Relaxed structures from a DFT study of an O vacancy holding one H in amorphous In-Ga oxide (In:Ga = 3:1)

They can include metastable forms and reference structures, such as a clean host or a free molecule. Learned potentials proposed many of the starting structures, and made any amorphous part.

A periodic cell (Ga18HIn54O107, charge +1), relaxed in r2SCAN:
180
Lattice="13.2457 0 0 0 13.2457 0 0 0 13.2457" pbc="T T T"
O 5.603 11.831 0.01
O 9.992 5.013 0.121
In 3.59 8.286 0.054
In 13.073 11.334 0.259
O 1.889 11.353 0.281
O 6.524 1.213 0.361
Ga 7.153 8.469 0.406
O 3.527 0.258 0.467
In 12.027 5.003 0.625
In 12.858 1.708 0.701
O 11.427 10.052 0.746
O 3.449 6.183 0.896
O 3.629 3.33 1.047
O 6.486 3.799 1.034
In 8.098 5.21 1.084
O 11.851 13.126 1.063
In 9.71 0.402 1.25
O 9.057 2.444 1.406
O 1.002 5.094 1.477
In 12.215 8.217 1.721
In 5.304 13.135 1.662
In 9.348 10.137 1.817
O 8.544 12.078 1.844
O 1.03 8.487 1.873
O 1.18 1.211 1.951
Ga 7.25 2.329 1.997
O 12.193 3.333 2.009
In 4.812 4.942 2.04
O 3.921 8.806 2.032
In 2.146 12.564 1.956
O 7.407 9.066 2.101
O 11.822 6.222 2.337
O 6.613 6.064 2.454
In 2.065 6.811 2.549
O 0.298 11.5 2.497
In 2.877 2.306 2.663
O 10.313 8.422 2.788
O 9.364 4.953 2.948
O 6.663 0.865 3.041
O 5.644 11.543 3
Ga 4.473 10.155 3.085
O 3.61 0.436 3.181
In 10.375 3.021 3.227
Ga 0.208 4.344 3.152
In 11.945 12.642 3.215
O 10.394 0.881 3.312
Ga 10.308 6.536 3.409
O 2.911 11.137 3.513
O 10.614 11.055 3.512
O 4.404 3.43 3.635
O 3.661 5.967 3.631
In 1.125 9.896 3.643
O 7.244 3.272 3.708
In 7.544 12.174 3.706
O 1.611 3.24 3.998
In 7.012 8.416 3.986
O 0.89 5.824 4.064
O 12.63 8.694 4.058
In 7.527 5.263 4.193
O 8.66 7.14 4.343
Ga 10.995 9.465 4.3
O 12.335 3.522 4.45
O 7.913 10.254 4.576
In 5.709 2.194 4.708
O 5.111 9.293 4.673
O 2.084 8.4 4.808
O 12.558 0.338 4.968
In 3.396 12.644 5.048
In 3.035 4.414 5.125
In 3.969 7.455 5.082
O 11.103 6.289 5.164
O 6.054 6.794 5.219
O 9.853 2.924 5.315
In 0.448 2.108 5.443
In 0.064 7.083 5.429
O 5.275 0.262 5.496
O 0.854 10.904 5.59
O 8.519 12.834 5.567
In 10.443 0.86 5.886
O 10.332 9.216 5.975
O 1.991 0.672 6.06
In 11.488 4.295 6.11
O 4.382 3.202 6.313
O 8.131 5.32 6.29
O 2.835 6.07 6.337
In 9.515 7.242 6.276
In 8.806 10.728 6.373
O 6.815 2.391 6.588
O 3.446 11.207 6.628
In 0.036 12.448 6.628
In 1.966 9.511 6.741
In 6.87 0.173 6.794
O 1.626 3.355 6.827
In 5.203 10.035 6.794
O 12.106 2.118 6.904
Ga 6.767 6.466 6.921
O 11.14 12.299 6.919
O 0.253 8.376 7.014
In 8.658 3.348 7.054
O 12.961 5.575 7.063
O 3.917 8.418 7.084
O 7.69 8.004 7.342
O 6.814 11.194 7.27
In 3.088 1.957 7.501
Ga 5.794 3.619 7.712
O 9.411 1.467 7.753
O 5.515 5.505 7.815
O 10.44 4.266 7.901
Ga 1.012 4.633 8.016
In 3.711 6.554 8.154
O 10.342 7.367 8.199
In 11.968 8.678 8.3
O 4.086 0.408 8.444
O 9.358 10.417 8.364
O 0.909 12.474 8.524
Ga 10.706 11.649 8.604
In 3.055 11.905 8.679
O 6.82 0.211 8.815
In 11.2 2.339 8.797
O 7.466 3.822 8.755
O 4.682 2.845 8.953
O 4.721 10.467 9.005
O 12.136 10.557 9.037
O 2.479 5.128 9.056
In 11.528 5.707 9.056
O 2.112 9.8 9.051
O 12.985 4.151 9.309
In 8.655 8.401 9.258
H 1.963 1.921 9.407
In 6.503 11.447 9.542
O 12.715 7.305 9.701
O 10.347 13.067 9.711
In 8.509 0.985 9.818
Ga 5.17 1.129 9.88
O 4.405 7.533 9.884
Ga 3.707 9.233 10.004
Ga 8.428 4.587 10.137
O 7.805 6.543 10.133
O 9.603 2.718 10.237
In 0.589 10.838 10.244
In 0.893 0.584 10.324
O 12.405 1.677 10.298
In 3.681 4.056 10.408
O 7.444 9.739 10.358
O 10.155 5.288 10.553
O 2.253 12.204 10.691
O 5.097 12.689 10.822
O 10.027 8.526 10.934
O 6.776 1.521 10.974
In 6.02 6.785 11.143
In 0.122 3.47 11.237
O 7.829 12.294 11.195
O 4.312 2.192 11.372
O 5.245 4.894 11.445
Ga 11.001 12.883 11.435
In 0.126 7.46 11.624
Ga 8.56 10.623 11.581
O 12.799 12.393 11.559
O 3.499 9.742 11.739
O 10.354 11.109 11.676
O 13.048 9.612 11.767
O 2.197 4.03 11.893
O 7.974 4.071 11.907
In 9.752 6.72 12.002
Ga 11.162 9.447 12.139
O 0.001 5.414 12.214
Ga 6.46 13.139 12.178
O 0.979 1.646 12.26
In 9.803 3.017 12.34
In 6.149 3.081 12.287
O 2.035 7.2 12.307
In 3.643 11.79 12.296
O 9.96 0.808 12.44
O 11.87 3.091 12.69
O 5.625 8.079 12.717
In 2.897 2.072 12.853
O 11.584 7.606 12.916
Ga 1.973 5.46 13.091
O 7.994 6.897 13.113
O 8.505 9.675 13.132

A periodic cell (Ga18HIn54O107, charge +1), relaxed in HSE06:
180
Lattice="13.2457 0 0 0 13.2457 0 0 0 13.2457" pbc="T T T"
O 5.565 11.84 0.007
O 10.004 4.97 0.106
In 3.62 8.265 0.051
O 6.505 1.204 0.342
O 1.857 11.383 0.279
In 13.054 11.357 0.27
Ga 7.172 8.435 0.415
O 3.51 0.26 0.468
In 12.027 4.981 0.642
In 12.87 1.709 0.713
O 11.44 10.049 0.727
O 3.448 6.173 0.903
O 6.49 3.781 1.01
O 3.602 3.323 1.065
In 8.111 5.177 1.081
O 11.868 13.134 1.082
In 9.729 0.404 1.27
O 9.051 2.424 1.431
O 1.007 5.084 1.496
In 12.209 8.221 1.713
In 5.289 13.14 1.651
In 9.341 10.136 1.808
O 1.012 8.471 1.91
O 8.569 12.082 1.859
O 1.178 1.214 1.97
Ga 7.243 2.324 1.993
O 12.197 3.333 2.024
In 4.807 4.93 2.038
O 3.929 8.844 1.998
In 2.134 12.57 1.959
O 7.414 9.044 2.107
O 11.797 6.241 2.308
O 6.612 6.013 2.441
In 2.046 6.791 2.546
O 0.301 11.504 2.516
In 2.869 2.301 2.678
O 10.318 8.436 2.777
O 9.374 4.947 2.944
O 6.646 0.866 3.029
O 5.637 11.558 2.991
Ga 4.466 10.169 3.079
O 3.598 0.434 3.173
In 10.381 3.014 3.232
Ga 0.222 4.332 3.171
In 11.958 12.648 3.233
O 10.423 0.886 3.312
Ga 10.306 6.541 3.404
O 2.903 11.145 3.519
O 10.633 11.059 3.484
O 4.404 3.427 3.634
O 3.653 5.976 3.623
O 7.233 3.276 3.702
In 1.118 9.895 3.655
In 7.535 12.181 3.691
O 1.628 3.248 4.025
In 7.021 8.434 3.998
O 0.864 5.839 4.061
O 12.622 8.701 4.082
In 7.541 5.264 4.174
O 8.663 7.14 4.339
Ga 10.989 9.477 4.287
O 12.35 3.512 4.464
O 7.888 10.273 4.568
In 5.72 2.211 4.712
O 5.103 9.302 4.664
O 2.089 8.415 4.816
O 12.573 0.342 4.986
In 3.397 12.654 5.038
In 3.066 4.418 5.116
In 3.969 7.466 5.068
O 11.1 6.287 5.162
O 6.062 6.827 5.209
O 9.867 2.913 5.315
In 0.041 7.085 5.427
O 5.253 0.299 5.513
In 0.459 2.112 5.468
O 0.835 10.89 5.611
O 8.501 12.827 5.567
In 10.462 0.873 5.908
O 10.282 9.233 5.934
O 2.012 0.684 6.047
In 11.5 4.293 6.11
O 4.401 3.215 6.307
O 8.125 5.301 6.257
O 2.885 6.064 6.316
In 9.533 7.26 6.269
In 8.763 10.721 6.366
O 6.825 2.393 6.596
O 3.424 11.226 6.626
In 0.036 12.44 6.634
In 1.957 9.506 6.737
In 6.861 0.169 6.782
In 5.16 10.053 6.785
O 12.109 2.136 6.911
O 1.639 3.332 6.864
Ga 6.784 6.458 6.894
O 11.161 12.334 6.937
In 8.668 3.352 7.047
O 0.263 8.353 7.022
O 12.975 5.556 7.056
O 3.902 8.427 7.078
O 6.778 11.181 7.253
O 7.734 7.964 7.351
In 3.125 1.955 7.466
Ga 5.811 3.627 7.721
O 9.424 1.482 7.753
O 5.531 5.514 7.802
O 10.451 4.267 7.891
Ga 1.013 4.621 8.033
In 3.724 6.55 8.134
O 10.379 7.385 8.187
In 12.023 8.655 8.348
O 9.346 10.428 8.335
O 4.053 0.419 8.467
O 0.905 12.491 8.525
Ga 10.696 11.642 8.591
O 7.487 3.848 8.743
In 3.033 11.914 8.679
O 6.831 0.187 8.796
In 11.202 2.342 8.799
O 4.689 2.844 8.945
O 2.499 5.129 9.039
O 4.699 10.486 9.006
O 12.13 10.551 9.026
In 11.519 5.699 9.055
O 2.095 9.818 9.055
O 12.992 4.18 9.337
In 8.672 8.396 9.261
H 1.981 1.941 9.49
In 6.49 11.447 9.537
O 12.718 7.27 9.729
O 10.322 13.047 9.716
In 8.502 0.989 9.794
Ga 5.156 1.129 9.886
O 4.378 7.55 9.862
Ga 3.686 9.252 10.001
Ga 8.4 4.629 10.143
O 7.773 6.557 10.145
O 9.619 2.69 10.236
In 0.569 10.861 10.243
In 0.902 0.598 10.334
O 12.43 1.698 10.276
O 7.457 9.751 10.326
In 3.667 4.038 10.398
O 10.127 5.312 10.534
O 2.236 12.197 10.694
O 5.086 12.692 10.819
O 6.77 1.518 10.946
O 10.019 8.508 10.943
In 5.968 6.781 11.092
In 0.128 3.468 11.249
O 7.804 12.284 11.201
O 4.316 2.201 11.38
O 5.249 4.88 11.396
Ga 10.974 12.863 11.436
In 0.136 7.45 11.64
Ga 8.54 10.619 11.582
O 12.776 12.392 11.562
O 13.043 9.597 11.727
O 3.531 9.733 11.749
O 10.336 11.093 11.673
O 2.2 4.036 11.892
O 7.983 4.05 11.894
In 9.783 6.709 12.024
Ga 11.171 9.444 12.121
O 0.006 5.406 12.248
Ga 6.44 13.132 12.172
O 0.986 1.654 12.278
In 9.822 3.001 12.315
In 6.162 3.074 12.264
O 2.031 7.201 12.338
In 3.622 11.786 12.3
O 9.976 0.801 12.465
O 11.882 3.076 12.699
O 5.653 8.011 12.72
In 2.904 2.075 12.856
O 11.596 7.612 12.908
Ga 1.97 5.453 13.103
O 8.475 9.688 13.138
O 8.086 6.898 13.188

A periodic cell (Ga18In54O108), relaxed in r2SCAN:
180
Lattice="13.2457 0 0 0 13.2457 0 0 0 13.2457" pbc="T T T"
O 5.608 11.843 0.016
O 10.017 4.987 0.107
In 3.633 8.279 0.061
O 1.898 11.337 0.302
In 13.075 11.35 0.262
O 6.515 1.224 0.377
Ga 7.189 8.482 0.353
O 3.525 0.239 0.503
In 12.061 5.005 0.583
In 12.861 1.718 0.688
O 11.448 10.044 0.737
O 3.467 6.188 0.916
O 6.482 3.815 1.014
O 3.669 3.302 1.087
In 8.111 5.2 1.078
O 11.87 13.131 1.058
In 9.723 0.405 1.193
O 9.048 2.449 1.386
O 1 5.124 1.477
In 12.227 8.205 1.71
In 5.306 13.137 1.675
In 9.359 10.14 1.791
O 8.558 12.088 1.823
O 1.188 1.213 1.943
O 1.036 8.493 1.891
Ga 7.239 2.326 1.971
O 12.191 3.338 1.98
O 3.946 8.816 2.034
In 2.145 12.558 1.978
In 4.817 4.934 2.066
O 7.41 9.082 2.059
O 11.824 6.203 2.324
O 6.615 6.07 2.458
O 0.294 11.506 2.517
In 2.068 6.819 2.569
In 2.872 2.304 2.69
O 10.322 8.413 2.766
O 9.364 4.946 2.943
O 6.67 0.866 3.045
O 5.654 11.541 2.998
Ga 0.184 4.369 3.139
Ga 4.472 10.165 3.1
O 3.602 0.439 3.216
In 10.369 3.011 3.21
In 11.93 12.651 3.208
O 10.385 0.88 3.262
Ga 10.313 6.529 3.399
O 10.613 11.047 3.492
O 2.911 11.14 3.536
O 3.652 5.957 3.642
O 7.217 3.276 3.688
O 4.389 3.43 3.682
In 1.117 9.899 3.661
In 7.56 12.18 3.692
In 7.008 8.404 3.937
O 1.585 3.257 3.978
O 0.868 5.835 4.072
O 12.63 8.684 4.071
In 7.527 5.259 4.19
O 8.662 7.139 4.326
Ga 10.992 9.455 4.279
O 12.305 3.531 4.426
O 7.905 10.248 4.549
In 5.7 2.184 4.72
O 5.12 9.288 4.673
O 2.091 8.405 4.811
O 12.538 0.353 4.963
In 3.974 7.449 5.089
In 3.393 12.661 5.085
In 3.013 4.394 5.163
O 11.1 6.285 5.163
O 6.058 6.795 5.208
O 9.843 2.904 5.305
In 0.434 2.118 5.419
O 5.304 0.234 5.482
In 0.052 7.067 5.461
O 0.853 10.905 5.611
O 8.534 12.82 5.569
In 10.445 0.86 5.919
O 10.314 9.203 5.941
O 1.956 0.671 6.083
In 11.475 4.285 6.107
O 8.12 5.324 6.282
O 2.833 6.083 6.322
In 9.5 7.238 6.271
O 4.34 3.174 6.368
In 8.79 10.701 6.356
O 6.812 2.393 6.578
O 3.456 11.197 6.632
In 0.065 12.479 6.634
In 1.968 9.504 6.747
In 6.882 0.169 6.797
O 1.59 3.393 6.759
In 5.213 10.019 6.799
O 12.108 2.137 6.915
Ga 6.747 6.462 6.919
O 11.174 12.31 6.923
O 0.25 8.369 7.03
In 8.652 3.348 7.054
O 12.929 5.543 7.116
O 3.913 8.411 7.092
O 7.677 7.997 7.349
O 6.824 11.184 7.271
In 2.993 1.986 7.619
Ga 5.78 3.614 7.713
O 9.409 1.476 7.76
O 5.483 5.505 7.8
O 10.409 4.277 7.884
Ga 0.947 4.522 8.074
In 3.655 6.527 8.164
O 10.333 7.371 8.192
In 11.965 8.674 8.331
O 9.402 10.359 8.322
O 4.079 0.404 8.438
O 0.947 12.517 8.533
Ga 10.711 11.624 8.585
O 7.465 3.858 8.739
In 3.08 11.898 8.683
O 6.823 0.207 8.816
In 11.217 2.355 8.825
O 4.763 2.804 8.982
In 11.498 5.703 9.045
O 4.743 10.451 9.005
O 12.173 10.57 9.013
O 2.376 5.162 9.077
O 2.117 9.812 9.058
O 12.842 4.039 9.327
In 8.651 8.399 9.272
O 1.949 2.343 9.532
In 6.513 11.452 9.559
O 12.714 7.274 9.697
O 10.255 13 9.683
In 8.507 0.985 9.835
Ga 5.18 1.111 9.878
O 4.362 7.533 9.866
Ga 3.707 9.24 10.007
Ga 8.393 4.628 10.134
O 7.751 6.561 10.141
O 9.602 2.732 10.227
In 0.964 0.619 10.31
O 12.274 1.414 10.338
In 3.501 3.85 10.336
In 0.604 10.869 10.252
O 7.514 9.796 10.363
O 10.118 5.32 10.541
O 2.294 12.207 10.694
O 5.118 12.669 10.82
O 10.079 8.527 10.912
O 6.785 1.528 10.986
In 5.916 6.696 11.088
In 0.232 3.441 11.213
O 7.841 12.338 11.218
O 5.117 4.823 11.343
Ga 11.158 13.069 11.306
O 4.323 2.112 11.422
In 0.151 7.46 11.61
Ga 8.644 10.706 11.57
O 12.872 12.361 11.578
O 13.073 9.593 11.74
O 3.548 9.739 11.749
O 10.433 11.175 11.659
O 7.949 4.101 11.899
O 2.216 4.013 11.998
In 9.799 6.739 12.018
Ga 11.189 9.491 12.11
O 0.037 5.417 12.172
Ga 6.459 13.159 12.188
O 0.986 1.621 12.269
In 9.822 3.047 12.314
In 6.108 3.111 12.252
O 2.058 7.219 12.323
In 3.651 11.79 12.31
O 10.022 0.855 12.405
O 11.922 3.105 12.627
O 5.662 8.004 12.694
In 2.901 2.056 12.894
O 11.619 7.598 12.916
Ga 2 5.484 13.103
O 8.535 9.707 13.097
O 8.111 6.931 13.193

A periodic cell (Ga18In54O108), relaxed in HSE06:
180
Lattice="13.2457 0 0 0 13.2457 0 0 0 13.2457" pbc="T T T"
O 5.569 11.85 0.011
O 10.025 4.955 0.088
In 3.656 8.272 0.066
O 1.868 11.368 0.306
In 13.057 11.38 0.277
O 6.5 1.213 0.363
Ga 7.207 8.452 0.361
O 3.513 0.245 0.504
In 12.054 4.989 0.605
In 12.869 1.723 0.681
O 11.47 10.042 0.719
O 3.471 6.19 0.935
O 6.486 3.798 0.989
O 3.645 3.305 1.105
In 8.117 5.171 1.067
O 11.892 13.146 1.074
In 9.741 0.411 1.2
O 9.041 2.432 1.407
O 1.009 5.12 1.506
In 12.221 8.211 1.698
In 5.293 13.14 1.663
In 9.355 10.141 1.781
O 8.585 12.094 1.834
O 1.203 1.235 1.914
O 1.016 8.478 1.932
Ga 7.232 2.32 1.965
O 12.197 3.338 1.986
O 3.947 8.857 2.009
In 2.134 12.57 1.982
In 4.812 4.926 2.071
O 7.427 9.053 2.067
O 11.803 6.223 2.301
O 6.616 6.02 2.442
O 0.3 11.522 2.543
In 2.051 6.807 2.584
In 2.868 2.307 2.703
O 10.33 8.426 2.755
O 9.374 4.939 2.934
O 6.652 0.866 3.032
O 5.648 11.554 2.985
Ga 4.463 10.181 3.103
O 3.577 0.441 3.215
O 10.411 0.886 3.246
In 10.373 3.002 3.213
Ga 0.199 4.356 3.156
In 11.934 12.658 3.224
Ga 10.309 6.535 3.393
O 10.631 11.05 3.462
O 2.903 11.153 3.547
O 3.643 5.962 3.643
O 7.202 3.279 3.681
O 4.386 3.428 3.692
In 1.111 9.902 3.675
In 7.55 12.19 3.675
O 1.594 3.257 4
In 7.021 8.425 3.953
O 0.842 5.845 4.082
O 12.625 8.697 4.103
In 7.542 5.258 4.168
O 8.667 7.137 4.321
Ga 10.986 9.466 4.265
O 12.313 3.524 4.435
O 7.881 10.271 4.536
In 5.708 2.198 4.726
O 5.114 9.296 4.669
O 2.103 8.421 4.814
O 12.546 0.36 4.977
In 3.978 7.456 5.081
In 3.388 12.677 5.084
In 3.032 4.389 5.172
O 11.097 6.281 5.162
O 6.07 6.828 5.198
O 9.856 2.886 5.306
In 0.438 2.122 5.441
O 5.289 0.26 5.486
In 0.019 7.071 5.459
O 0.836 10.889 5.635
O 8.514 12.814 5.571
In 10.461 0.868 5.95
O 10.257 9.217 5.896
O 1.957 0.676 6.087
In 11.482 4.278 6.107
O 8.117 5.301 6.246
O 2.883 6.077 6.311
In 9.519 7.255 6.266
In 8.746 10.696 6.345
O 4.346 3.171 6.376
O 6.818 2.391 6.586
O 3.433 11.217 6.634
In 0.074 12.476 6.637
In 1.962 9.497 6.743
In 6.866 0.16 6.788
O 1.598 3.389 6.772
In 5.168 10.038 6.792
O 12.114 2.155 6.925
Ga 6.766 6.448 6.893
O 11.201 12.341 6.944
In 8.658 3.346 7.049
O 0.269 8.335 7.043
O 12.927 5.521 7.127
O 3.9 8.421 7.089
O 6.788 11.168 7.254
O 7.724 7.95 7.357
In 3.002 1.991 7.621
Ga 5.787 3.615 7.718
O 9.422 1.487 7.76
O 5.496 5.509 7.782
O 10.416 4.271 7.873
Ga 0.947 4.509 8.09
In 3.67 6.522 8.152
O 10.378 7.388 8.179
O 9.386 10.363 8.286
In 12.037 8.636 8.392
O 4.063 0.409 8.451
O 0.944 12.523 8.536
Ga 10.703 11.604 8.57
O 7.48 3.884 8.725
In 3.065 11.907 8.687
O 6.835 0.18 8.8
In 11.221 2.352 8.828
O 4.77 2.805 8.985
In 11.487 5.685 9.04
O 4.724 10.467 9.011
O 12.165 10.551 9.008
O 2.396 5.154 9.062
O 2.104 9.829 9.064
In 8.673 8.403 9.267
O 12.847 4.031 9.359
O 1.958 2.344 9.527
In 6.501 11.449 9.561
O 12.728 7.212 9.727
O 10.209 12.952 9.689
In 8.501 0.976 9.819
Ga 5.169 1.11 9.883
O 4.338 7.545 9.854
Ga 3.688 9.255 10.008
Ga 8.354 4.681 10.134
O 7.718 6.582 10.145
O 9.623 2.69 10.223
In 0.965 0.638 10.306
O 12.257 1.347 10.304
In 3.507 3.849 10.337
O 7.536 9.81 10.334
In 0.588 10.893 10.251
O 10.088 5.338 10.521
O 2.279 12.219 10.696
O 5.107 12.673 10.816
O 10.077 8.507 10.914
O 6.777 1.522 10.962
In 5.88 6.704 11.064
In 0.258 3.48 11.241
O 7.816 12.33 11.232
O 5.135 4.818 11.311
Ga 11.157 13.077 11.282
O 4.324 2.126 11.431
In 0.163 7.454 11.63
Ga 8.637 10.708 11.573
O 12.857 12.349 11.591
O 13.069 9.57 11.687
O 10.424 11.161 11.661
O 3.564 9.736 11.759
O 7.959 4.081 11.878
O 2.232 4.037 12
In 9.825 6.731 12.03
Ga 11.201 9.493 12.089
In 6.122 3.105 12.23
O 0.046 5.421 12.224
Ga 6.438 13.152 12.185
O 0.994 1.653 12.252
In 9.841 3.038 12.28
In 3.627 11.788 12.315
O 10.053 0.858 12.424
O 2.057 7.225 12.36
O 11.938 3.1 12.62
O 5.68 7.968 12.7
In 2.908 2.063 12.902
O 11.627 7.604 12.908
Ga 2.007 5.487 13.132
O 8.514 9.712 13.102
O 8.165 6.921 13.23

A periodic cell (Ga18HIn54O107, charge +1), relaxed in r2SCAN:
180
Lattice="13.2457 0 0 0 13.2457 0 0 0 13.2457" pbc="T T T"
O 10.005 4.962 0.118
In 3.578 8.261 0.055
O 6.537 1.206 0.349
O 1.889 11.291 0.286
In 13.069 11.284 0.298
O 3.548 0.206 0.373
Ga 7.136 8.415 0.468
In 12.041 4.978 0.605
In 12.872 1.683 0.692
O 11.392 10.027 0.74
O 3.437 6.165 0.885
O 6.472 3.788 1.013
O 3.568 3.302 1.113
In 8.108 5.172 1.117
O 11.819 13.134 1.094
In 9.683 0.425 1.3
O 9.048 2.475 1.413
O 0.972 5.113 1.457
In 5.346 13.12 1.623
In 12.21 8.2 1.727
In 9.342 10.124 1.818
O 8.538 12.062 1.837
O 1.207 1.181 1.932
O 1.02 8.501 1.876
In 2.174 12.544 1.91
Ga 7.242 2.326 1.991
O 12.19 3.313 1.964
In 4.792 4.918 2.04
O 3.934 8.796 2.025
O 7.391 9.065 2.142
O 11.802 6.207 2.322
O 6.594 6.041 2.452
In 2.049 6.812 2.527
O 0.293 11.502 2.494
In 2.861 2.254 2.77
O 10.312 8.422 2.805
O 3.731 0.389 3.018
O 6.691 0.862 3.047
O 9.353 4.968 2.955
Ga 0.189 4.343 3.149
Ga 4.479 10.148 3.068
O 5.635 11.558 3.051
In 10.38 3.039 3.226
In 11.934 12.648 3.218
O 10.348 0.894 3.338
Ga 10.305 6.54 3.413
O 10.607 11.05 3.518
O 2.914 11.131 3.501
O 4.386 3.439 3.646
O 3.651 5.996 3.623
O 7.232 3.303 3.678
In 1.105 9.924 3.667
In 7.566 12.17 3.701
O 1.568 3.29 3.992
O 0.875 5.847 4.039
In 7.012 8.446 4.036
O 12.626 8.698 4.064
In 7.511 5.283 4.206
O 8.648 7.152 4.349
Ga 10.994 9.468 4.319
O 12.307 3.506 4.419
O 7.936 10.264 4.61
In 5.736 2.259 4.715
O 5.106 9.324 4.678
O 2.081 8.439 4.818
In 3.571 12.647 4.927
O 12.495 0.336 4.962
In 2.998 4.462 5.095
In 3.959 7.487 5.073
O 11.093 6.304 5.163
O 6.036 6.816 5.227
O 9.795 2.963 5.293
In 0.079 7.09 5.429
O 2.475 1.079 5.47
In 0.48 2.042 5.506
O 8.566 12.839 5.521
O 5.314 0.38 5.626
O 0.808 10.928 5.632
In 10.434 0.885 5.816
O 10.367 9.221 6.023
In 11.491 4.297 6.096
O 4.494 3.418 6.288
O 8.105 5.358 6.313
O 2.806 6.112 6.333
In 9.497 7.235 6.276
In 8.838 10.761 6.395
O 6.847 2.476 6.584
O 3.448 11.301 6.624
In 1.967 9.543 6.737
In 13.183 12.43 6.72
In 7.041 0.291 6.792
O 11.967 2.219 6.833
In 5.201 10.1 6.785
O 1.668 3.338 6.87
Ga 6.75 6.526 6.93
O 12.984 5.577 7.013
O 0.258 8.389 7.011
O 11.054 12.273 6.959
H 0.735 0.765 7.125
In 8.691 3.388 7.066
O 3.935 8.459 7.069
In 3.282 1.962 7.209
O 7.68 8.061 7.33
O 6.823 11.258 7.261
O 9.291 1.404 7.714
Ga 5.845 3.702 7.732
O 10.445 4.284 7.911
O 5.554 5.579 7.903
Ga 1.033 4.662 7.997
In 3.71 6.588 8.137
O 10.291 7.361 8.204
In 11.905 8.684 8.197
O 9.272 10.466 8.418
O 3.595 0.611 8.727
Ga 10.665 11.651 8.671
In 2.995 11.899 8.708
O 0.825 12.189 8.693
O 6.665 0.288 8.789
In 11.232 2.291 8.776
O 7.506 3.817 8.791
O 4.718 2.861 8.913
O 2.14 9.682 9.041
O 4.691 10.518 8.991
O 2.507 5.146 9.052
In 11.508 5.733 9.065
O 11.998 10.468 9.14
O 13.019 4.298 9.325
In 8.631 8.428 9.262
In 6.5 11.473 9.497
O 12.657 7.374 9.69
O 10.397 13.123 9.748
In 8.469 1.022 9.776
Ga 5.099 1.159 9.88
O 12.871 1.797 9.924
O 4.428 7.541 9.872
Ga 3.74 9.231 9.997
Ga 8.386 4.697 10.138
O 7.779 6.571 10.131
O 9.737 2.616 10.228
In 0.581 10.625 10.196
In 3.725 4.094 10.388
O 7.343 9.708 10.358
In 0.779 0.294 10.539
O 10.132 5.287 10.557
O 2.231 12.058 10.77
O 5.076 12.704 10.801
O 6.777 1.519 10.974
O 9.959 8.5 10.968
In 6.003 6.819 11.143
O 7.819 12.277 11.127
In 0.187 3.464 11.186
O 4.31 2.232 11.363
O 5.283 4.906 11.438
Ga 10.838 12.788 11.526
In 0.107 7.424 11.602
Ga 8.45 10.565 11.597
O 3.554 9.705 11.74
O 10.248 11.041 11.674
O 12.649 12.363 11.671
O 13.028 9.584 11.806
O 2.223 4.017 11.878
O 8.001 4.041 11.864
In 9.754 6.696 12.038
Ga 11.13 9.417 12.132
Ga 6.468 13.147 12.138
O 1.018 1.595 12.242
O 0.003 5.387 12.193
In 9.822 3.004 12.314
In 6.171 3.084 12.271
O 2.018 7.189 12.298
In 3.681 11.742 12.299
O 9.875 0.789 12.484
O 11.908 3.011 12.598
O 5.621 8.034 12.764
In 2.923 2.062 12.883
O 11.579 7.579 12.915
Ga 1.963 5.446 13.081
O 8.012 6.865 13.163
O 8.444 9.648 13.158
O 5.669 11.81 13.227
